Relaxed structures: I41/a SrMoO4(101) on Pnma SrCaSn(101)

2 cells of SrMoO4(101) on 1 of SrCaSn(101), with [010] along [010]; the film is strained by −2.2% and −4.7% in the plane and +3.8% along its normal. The learned potential PET-MAD placed the film on the substrate, for up to three pairs of terminations. DFT then relaxed up to 6 Å on each side of the interface, with the rest of the substrate held and the rest of the film rigid, and the same atoms of each slab alone.

The interface (16 Ca, 16 Mo, 64 O, 16 Sn and 32 Sr atoms), relaxed in r2SCAN+rVV10:
144
Lattice="5.1412 0 0 0 12.7726 0 0 0 57.6" pbc="T T F"
Sr 3.864 11.065 6.731
Sn 1.286 0.686 7.004
Sr 1.282 3.962 7.208
Ca 3.853 7.126 7.538
Sn 1.283 8.778 8.111
Ca 3.856 1.506 8.493
Ca 1.289 11.661 9.525
Sn 3.854 4.572 9.613
Ca 1.282 6.378 10.287
Sr 3.855 9.089 10.83
Sr 1.285 2.364 11.078
Sn 3.86 12.498 11.237
Sr 3.856 5.305 13.125
Sn 1.285 7.999 13.084
Sr 1.285 11.452 13.398
Ca 3.856 1.41 13.881
Sn 1.285 3.196 14.472
Ca 3.856 8.819 14.777
Ca 1.285 6.143 15.768
Sn 3.856 11.766 16.074
Ca 1.285 0.779 16.665
Sr 3.856 3.51 17.147
Sr 1.285 9.657 17.421
Sn 3.856 6.963 17.461
Sn 1.285 2.452 19.415
Sr 3.856 12.531 19.456
Sr 1.285 5.905 19.729
Ca 3.856 8.636 20.212
Sn 1.285 10.422 20.802
Ca 3.856 3.272 21.108
Ca 1.285 0.596 22.099
Sn 3.856 6.219 22.404
Ca 1.285 8.005 22.995
Sr 3.856 10.736 23.478
Sn 3.856 1.416 23.792
Sr 1.285 4.11 23.751
Sn 1.276 9.767 25.612
Sr 3.82 7.004 25.819
Sr 1.298 0.401 26.049
Ca 3.894 3.111 26.6
Sn 1.314 4.828 27.217
Ca 3.845 10.587 27.372
Ca 1.201 7.849 28.158
Sn 3.981 0.702 28.726
Ca 1.429 2.47 29.329
Sn 3.753 8.513 29.65
Sr 3.762 5.246 30.222
Sr 1.257 11.274 30.428
O 2.251 3.25 31.484
Sr 1.252 7.707 31.899
Sr 3.727 1.213 31.96
O 0.473 5.328 31.975
O 0.121 9.866 32.141
O 3.031 11.654 32.299
O 3.071 6.082 32.642
O 0.536 12.63 32.64
Mo 1.25 3.975 32.847
Mo 3.881 10.328 33.128
O 5.063 2.845 33.172
O 2.703 9.028 33.416
O 2.417 1.407 34.028
O 5.054 7.687 34.016
Mo 3.788 6.471 34.235
Mo 1.217 0.125 34.269
O 2.066 4.257 34.408
O 4.596 10.744 34.708
O 4.643 5.12 34.999
O 2.036 11.539 35.059
O 5.101 0.732 35.353
O 2.563 7.027 35.384
Sr 3.824 2.831 35.549
Sr 1.274 9.181 35.574
Sr 1.265 5.443 36.812
Sr 3.839 11.851 36.847
O 2.519 1.163 36.964
O 5.097 7.535 36.978
O 0.511 3.103 37.333
O 3.082 9.489 37.333
O 3.097 3.996 37.761
O 0.527 10.382 37.761
Mo 1.314 1.738 38.121
Mo 3.885 8.124 38.121
O 0.053 0.534 38.401
O 2.624 6.92 38.401
O 5.116 5.54 39.059
O 2.545 11.926 39.059
Mo 3.849 4.342 39.338
Mo 1.279 10.729 39.338
O 2.061 2.082 39.702
O 4.631 8.469 39.702
O 4.645 2.977 40.133
O 2.074 9.363 40.133
O 2.63 4.907 40.491
O 0.06 11.294 40.491
Sr 3.872 0.623 40.645
Sr 1.302 7.009 40.645
Sr 1.291 3.279 41.91
Sr 3.862 9.665 41.91
O 5.107 5.385 42.067
O 2.537 11.771 42.067
O 0.511 0.925 42.43
O 3.082 7.311 42.43
O 3.097 1.818 42.858
O 0.527 8.204 42.858
Mo 3.885 5.946 43.219
Mo 1.314 12.333 43.219
O 2.624 4.743 43.498
O 0.053 11.129 43.498
O 5.116 3.362 44.156
O 2.545 9.749 44.156
Mo 3.849 2.165 44.436
Mo 1.279 8.551 44.436
O 4.631 6.291 44.799
O 2.061 12.677 44.799
O 4.645 0.799 45.231
O 2.074 7.186 45.231
O 2.63 2.73 45.589
O 0.06 9.116 45.589
Sr 1.302 4.832 45.742
Sr 3.872 11.218 45.742
Sr 1.332 1.058 46.998
Sr 3.902 7.444 46.998
O 0.038 3.187 47.162
O 2.608 9.573 47.162
O 3.103 5.128 47.516
O 0.532 11.514 47.516
O 0.511 5.984 48.108
O 3.081 12.37 48.108
Mo 3.937 3.761 48.284
Mo 1.367 10.147 48.284
O 2.706 2.502 48.512
O 0.135 8.888 48.512
O 0.14 1.09 49.278
O 2.711 7.476 49.278
Mo 1.376 6.349 49.631
Mo 3.946 12.736 49.631
O 4.639 3.986 49.88
O 2.069 10.372 49.88
O 2.086 4.936 50.385
O 4.657 11.322 50.385
Sr 1.449 2.635 50.576
Sr 4.02 9.022 50.576
O 2.95 0.739 50.859
O 0.379 7.126 50.859

The strained slab of I41/a SrMoO4(101) alone (16 Mo, 64 O and 16 Sr atoms), relaxed in r2SCAN+rVV10:
96
Lattice="5.1412 0 0 0 12.7726 0 0 0 33.6" pbc="T T F"
O 2.187 3.176 7.23
O 4.756 9.561 7.229
Sr 3.692 1.276 7.498
Sr 1.121 7.662 7.498
O 0.477 5.364 7.728
O 3.048 11.75 7.727
O 3.066 6.303 8.199
O 0.497 12.69 8.199
Mo 1.194 3.944 8.467
Mo 3.764 10.329 8.467
O 5.002 2.811 8.81
O 2.43 9.198 8.809
O 2.436 1.405 9.566
O 5.006 7.791 9.566
Mo 1.205 0.144 9.791
Mo 3.775 6.53 9.791
O 2.059 4.302 9.992
O 4.63 10.688 9.991
O 4.609 5.157 10.554
O 2.039 11.544 10.553
O 5.112 0.722 10.919
O 2.541 7.108 10.919
Sr 3.812 2.843 11.092
Sr 1.241 9.229 11.091
Sr 1.264 5.458 12.323
Sr 3.834 11.844 12.323
O 2.515 1.159 12.501
O 5.085 7.545 12.501
O 0.502 3.112 12.855
O 3.072 9.498 12.855
O 3.087 4.005 13.283
O 0.517 10.391 13.283
Mo 1.304 1.747 13.643
Mo 3.875 8.133 13.643
O 0.043 0.543 13.923
O 2.614 6.929 13.923
O 5.106 5.549 14.581
O 2.535 11.935 14.581
Mo 3.84 4.351 14.86
Mo 1.269 10.738 14.86
O 2.051 2.091 15.224
O 4.621 8.478 15.224
O 4.635 2.986 15.655
O 2.064 9.372 15.655
O 2.621 4.916 16.014
O 0.05 11.303 16.014
Sr 3.862 0.632 16.167
Sr 1.292 7.019 16.167
Sr 1.281 3.288 17.432
Sr 3.852 9.675 17.432
O 5.097 5.394 17.589
O 2.527 11.78 17.589
O 0.502 0.934 17.953
O 3.072 7.32 17.953
O 3.087 1.827 18.381
O 0.517 8.213 18.381
Mo 3.875 5.955 18.741
Mo 1.304 12.342 18.741
O 2.614 4.752 19.02
O 0.043 11.138 19.02
O 5.106 3.371 19.678
O 2.535 9.758 19.678
Mo 3.84 2.174 19.958
Mo 1.269 8.56 19.958
O 4.621 6.3 20.321
O 2.051 12.686 20.321
O 4.635 0.808 20.753
O 2.064 7.195 20.753
O 2.621 2.739 21.111
O 0.05 9.125 21.111
Sr 1.292 4.841 21.264
Sr 3.862 11.227 21.264
Sr 1.322 1.067 22.52
Sr 3.892 7.453 22.52
O 0.028 3.196 22.684
O 2.599 9.582 22.684
O 3.093 5.137 23.038
O 0.522 11.523 23.038
O 0.501 5.993 23.63
O 3.072 12.379 23.63
Mo 3.928 3.77 23.806
Mo 1.357 10.156 23.806
O 2.696 2.51 24.034
O 0.126 8.897 24.034
O 0.13 1.099 24.8
O 2.701 7.485 24.8
Mo 1.366 6.359 25.153
Mo 3.936 12.745 25.153
O 4.629 3.995 25.403
O 2.059 10.381 25.403
O 2.076 4.944 25.907
O 4.647 11.331 25.907
Sr 1.439 2.644 26.098
Sr 4.01 9.031 26.098
O 2.94 0.748 26.381
O 0.369 7.135 26.381
